Relaxed surfaces of KTeBiO6 (P312)

Miller indices refer to the conventional cell with roughly a = 5.4 Å, c = 5.9 Å. A slab's termination, or an adsorbate's site, needn't be the most stable one. Unless it was free, the lattice is the bulk crystal's, which may come from another functional.

A (0001) slab (6 Bi, 6 K, 36 O and 6 Te atoms), relaxed in r2SCAN:
54
Lattice="5.4116 0 0 0 9.3732 0 0 0 33.3759" pbc="T T F"
K 0.028 0.029 8.124
O 1.564 2.896 9.634
O 4.763 4.548 9.639
O 1.743 6.592 9.566
O 4.285 7.657 9.614
O 2.114 9.292 9.612
O 4.479 1.818 9.682
Bi 0.005 6.228 10.708
Te 2.7 7.805 10.738
Bi 2.707 1.58 10.805
Te 0.012 3.129 10.775
O 3.641 6.515 11.836
O 1.114 7.639 11.849
O 0.939 1.848 11.925
O 3.85 2.96 11.913
O 0.671 4.588 11.876
O 3.334 9.249 11.884
K 2.711 4.708 13.722
K 5.41 9.349 13.724
O 4.481 1.838 15.561
O 1.584 2.957 15.562
O 4.77 4.575 15.565
O 1.764 6.529 15.567
O 4.28 7.635 15.566
O 2.063 9.261 15.563
Bi 2.71 1.56 16.682
Te 0.004 3.122 16.685
Bi 5.408 6.247 16.694
Te 2.702 7.809 16.691
O 0.942 1.842 17.809
O 3.838 2.949 17.81
O 0.643 4.574 17.813
O 3.636 6.524 17.814
O 1.122 7.644 17.814
O 3.348 9.262 17.81
K 5.407 0.021 19.654
K 2.707 4.663 19.652
O 4.477 1.829 21.54
O 1.592 2.953 21.527
O 4.783 4.562 21.492
O 1.767 6.535 21.451
O 4.267 7.647 21.463
O 2.035 9.274 21.5
Te 0.006 3.119 22.638
Bi 5.411 6.267 22.571
Te 2.694 7.815 22.601
Bi 2.7 1.542 22.668
O 3.638 6.505 23.694
O 1.142 7.582 23.742
O 3.355 9.235 23.737
O 0.963 1.906 23.809
O 3.833 2.971 23.761
O 0.591 4.605 23.764
K 2.678 4.716 25.252

A (0001) slab (3 Bi, 3 K, 18 O and 3 Te atoms), relaxed in r2SCAN with the first 9 atoms held:
27
Lattice="5.4116 0 0 -2.7058 4.6866 0 0 0 31.5302" pbc="T T F"
O -0.936 1.841 13.719
O 1.579 2.955 13.719
O -0.643 4.577 13.719
Bi 2.706 1.562 14.842
Te 0 3.124 14.842
O 0.936 1.841 15.966
O -1.579 2.955 15.966
O 0.643 4.577 15.966
K 0 0 17.812
O -0.891 1.812 7.828
O 1.582 3.009 7.828
O -0.691 4.552 7.828
Bi 2.706 1.562 8.842
Te 0 3.124 8.935
O 0.971 1.865 10.06
O -1.577 2.913 10.06
O 0.605 4.596 10.06
K 0 0 11.76
O -0.831 1.781 19.849
O 1.579 3.076 19.849
O -0.748 4.516 19.849
Bi 2.706 1.562 20.835
Te 0 3.124 20.967
O 1.02 1.947 22.124
O -1.53 2.83 22.124
O 0.51 4.596 22.124
K 0 0 23.35

A (2-1-14) slab (8 Bi, 8 K, 48 O and 8 Te atoms), relaxed in r2SCAN with the first 34 atoms held:
72
Lattice="9.3732 0 0 0 12.3455 0 0 0 25.122" pbc="T T F"
O 6.528 6.937 10.475
K 0 2.857 10.609
O 9.263 6.681 10.616
Te 3.124 9.029 10.609
Bi 6.249 9.029 10.609
O 9.263 11.378 10.601
O 6.528 11.121 10.742
O 2.955 10.954 10.834
O 7.642 4.732 11.685
O 1.841 4.565 11.776
K 4.687 0.485 11.91
O 4.577 4.308 11.917
Bi 1.562 6.657 11.91
Te 7.811 6.657 11.91
O 4.577 9.006 11.903
O 1.841 8.749 12.044
O 7.642 8.582 12.136
O 2.955 2.36 12.986
O 6.528 2.193 13.078
O 9.263 1.936 13.219
Te 3.124 4.285 13.212
Bi 6.249 4.285 13.212
O 9.263 6.634 13.205
K 0 10.458 13.212
O 6.528 6.377 13.346
O 2.955 6.21 13.437
O 7.642 12.333 14.288
O 1.841 12.166 14.38
Bi 1.562 1.913 14.513
Te 7.811 1.913 14.513
O 4.577 4.262 14.506
K 4.687 8.086 14.513
O 4.577 11.909 14.521
O 1.841 4.005 14.647
O 3.931 1.214 7.088
Bi 6.424 1.376 7.749
O 9.081 11.319 7.924
O 2.954 3.987 8.031
O 7.434 5.06 7.984
O 6.328 11.676 8.037
K 9.356 7.742 8.201
O 7.864 3.927 8.271
Te 3.401 2.299 8.455
O 7.627 9.445 9.113
O 1.833 9.258 9.201
Bi 1.569 11.419 9.201
O 5.09 2.304 9.283
O 4.578 8.963 9.323
Te 7.795 11.401 9.313
O 7.747 1.014 9.374
K 4.737 5.428 9.426
O 2.191 1.554 9.591
O 2.949 7.077 10.405
O 7.636 3.865 14.717
O 6.878 9.389 15.531
K 0.051 5.514 15.696
O 3.06 9.929 15.748
O 9.264 1.979 15.799
O 0.403 8.639 15.839
Te 3.109 11.887 15.809
O 6.52 1.685 15.921
Bi 6.255 11.868 15.921
O 2.94 1.497 16.009
Te 8.088 8.643 16.667
K 4.669 3.201 16.921
O 3.178 7.015 16.851
O 2.748 5.883 17.138
O 7.64 6.955 17.091
O 1.642 11.611 17.085
O 4.394 11.968 17.198
Bi 1.738 9.566 17.373
O 8.618 9.729 18.034

A (2-1-12) slab (6 Bi, 6 K, 36 O and 6 Te atoms), relaxed in r2SCAN with the first 20 atoms held:
54
Lattice="8.0345 0 0 0 9.3732 0 0 0 27.0954" pbc="T T F"
O 4.364 0.11 11.316
O 6.982 4.797 11.78
O 6.784 7.532 11.996
O 6.656 1.731 12.137
K 0.744 0 12.548
Te 4.762 1.562 12.548
Bi 4.762 7.811 12.548
O 2.867 1.731 12.958
O 2.739 7.532 13.099
O 2.542 4.797 13.315
O 5.159 0.11 13.78
O 4.962 2.845 13.996
O 4.833 6.418 14.137
Bi 2.939 3.124 14.548
K 6.956 4.687 14.548
Te 2.939 6.249 14.548
O 1.045 6.418 14.958
O 0.917 2.845 15.099
O 0.719 0.11 15.315
O 3.337 4.797 15.78
O 7.979 0.62 7.831
O 2.863 1.569 7.755
O 4.4 5.707 7.943
O 3.591 6.535 8.4
Bi 0.492 7.508 8.405
K 4.649 9.191 8.69
Te 1.416 1.204 8.752
O 6.083 5.031 9.231
O 6.642 7.73 9.241
O 1.709 8.904 9.578
O 1.079 2.435 10.037
O 0.491 6.224 10.072
Bi 6.593 3.093 10.456
Te 6.628 6.265 10.569
K 2.675 4.679 10.654
O 4.708 6.51 10.909
O 4.547 2.818 11.1
O 3.154 7.505 15.996
O 2.993 1.823 16.186
K 5.026 9.366 16.441
Te 1.073 1.578 16.527
Bi 1.107 7.78 16.639
O 7.21 1.537 17.024
O 6.622 7.122 17.058
O 5.992 4.218 17.518
O 1.618 0.345 17.865
O 1.059 3.043 17.855
Te 6.285 5.89 18.344
K 3.052 4.504 18.405
O 4.11 1.848 18.695
Bi 7.209 2.821 18.69
O 3.301 1.021 19.152
O 7.756 5.307 19.264
O 4.838 6.256 19.34
